Relaxed surfaces of SMg4Te3 (P3m1)

Miller indices refer to the conventional cell with roughly a = 4.4 Å, c = 14.4 Å. A slab's termination, or an adsorbate's site, needn't be the most stable one. Unless it was free, the lattice is the bulk crystal's, which may come from another functional.

A (11-20) slab (20 Mg, 5 S and 15 Te atoms), relaxed in r2SCAN+rVV10:
40
Lattice="7.6599 0 0 0 14.3794 0 0 0 23.1649" pbc="T T F"
Te 7.465 7.079 6.787
Te 2.739 10.891 6.807
Te 2.745 3.287 6.859
Mg 0.423 4.521 7.504
Mg 2.106 8.33 7.479
Mg 0.406 11.961 7.623
S 0.089 14.279 7.631
Mg 2.225 0.878 7.996
Mg 3.778 4.194 9.244
Mg 6.358 7.856 9.194
Mg 3.795 11.756 9.226
Te 6.398 3.297 9.313
Te 3.712 7.011 9.288
Te 6.361 10.674 9.323
Mg 6.364 0.469 9.526
S 3.864 14.214 9.529
Mg 2.523 0.334 11.582
Te 2.566 3.191 11.582
Mg 7.649 4.24 11.582
Te 7.571 7.034 11.582
Mg 2.515 8 11.582
Te 2.562 10.811 11.582
Mg 7.591 11.73 11.582
S 7.652 14.188 11.582
Mg 6.364 0.469 13.639
S 3.864 14.214 13.636
Te 6.361 10.674 13.842
Te 6.398 3.297 13.851
Mg 3.778 4.194 13.92
Te 3.712 7.011 13.877
Mg 3.795 11.756 13.939
Mg 6.358 7.856 13.971
Mg 2.225 0.878 15.169
Mg 0.406 11.961 15.542
S 0.089 14.279 15.534
Mg 0.423 4.521 15.66
Mg 2.106 8.33 15.685
Te 2.745 3.287 16.306
Te 7.465 7.079 16.378
Te 2.739 10.891 16.358

A (10-10) slab (12 Mg, 3 S and 9 Te atoms), relaxed in r2SCAN+rVV10 with the first 8 atoms held:
24
Lattice="4.4224 0 0 0 14.3794 0 0 0 23.2565" pbc="T T F"
Mg 2.211 4.268 10.99
Te 2.211 7.062 10.99
Mg 2.211 11.889 10.99
S 2.211 14.314 10.99
Mg 0 0.468 12.267
Te 0 3.262 12.267
Mg 0 8.072 12.267
Te 0 10.864 12.267
Te 0 7.336 6.754
S 0 0.096 7.643
Mg 0 4.823 7.596
Mg 0 12.171 7.738
Te 2.211 3.434 8.328
Mg 2.211 7.919 8.28
Te 2.211 10.768 8.401
Mg 2.211 0.606 8.59
S 0 14.303 14.642
Te 0 7.108 14.915
Mg 0 11.822 14.935
Mg 0 4.178 14.956
Mg 2.211 0.903 15.282
Mg 2.211 8.578 15.603
Te 2.211 3.348 16.364
Te 2.211 11.126 16.422

A (11-21) slab (20 Mg, 5 S and 15 Te atoms), relaxed in r2SCAN+rVV10 with the first 16 atoms held:
40
Lattice="7.6599 0 0 3.8299 14.5484 0 0 0 24.8232" pbc="T T F"
Te 2.553 2.552 10.376
Mg 7.66 3.546 10.529
Te 7.66 6.308 10.953
Mg 2.553 7.306 11.107
Te 10.213 10.066 11.531
Mg 7.66 11.079 11.687
S 7.66 13.476 12.055
Mg 10.213 14.003 12.136
Te 6.383 2.216 12.561
Mg 3.83 3.21 12.714
Te 3.83 5.972 13.139
Mg 6.383 6.97 13.292
Te 6.383 9.73 13.717
Mg 3.83 10.743 13.872
S 3.83 13.14 14.241
Mg 6.383 13.667 14.322
Te 10.604 11.995 6.813
Mg 8.072 11.982 7.657
Te 6.613 2.809 8.074
S 7.605 14.208 8.145
Mg 10.036 14.518 8.245
Te 3.618 6.64 8.596
Mg 4.279 3.951 8.749
Te 6.443 10.362 9.248
Mg 5.991 7.664 9.254
Mg 3.832 11.478 9.324
Mg 6.333 14.339 10.123
S 3.917 13.765 10.197
Te 2.482 1.883 14.778
Mg 7.65 3.013 14.832
Te 7.798 5.766 15.401
Mg 2.806 6.756 15.65
Mg 8.193 10.626 15.586
Mg 9.854 14.041 15.76
S 7.806 12.915 16.121
Te 2.867 9.463 16.193
Mg 3.817 2.778 16.903
Te 6.443 1.909 17.209
Mg 6.183 4.787 17.292
Te 3.644 5.28 17.946

A (01-11) slab (12 Mg, 3 S and 9 Te atoms), relaxed in r2SCAN+rVV10 with the first 10 atoms held:
24
Lattice="4.4224 0 0 -2.2112 14.8807 0 0 0 25.6774" pbc="T T F"
Mg 2.211 5.11 10.861
Mg 0 9.114 11.116
S 2.211 0.923 11.976
Te 0 4.466 12.354
Mg 0 13.46 12.6
Mg 0 1.767 13.073
Te 0 8.796 13.843
Te 2.211 12.798 14.098
Mg 0 6.096 14.562
Mg 2.211 10.1 14.817
Te 2.211 4.049 8.293
S 0 0.533 8.743
Mg 0 5.749 8.749
Mg 2.211 1.325 9.501
Mg 2.211 13.216 9.477
Te 2.211 7.755 9.755
Te 0 11.801 10.222
S 0 1.886 15.462
Mg 2.211 2.912 15.969
Te 2.211 5.588 16.122
Mg 2.211 14.468 16.436
Te 2.211 10.069 17.556
Mg 0 11.639 17.78
Te 0 14.356 18.024
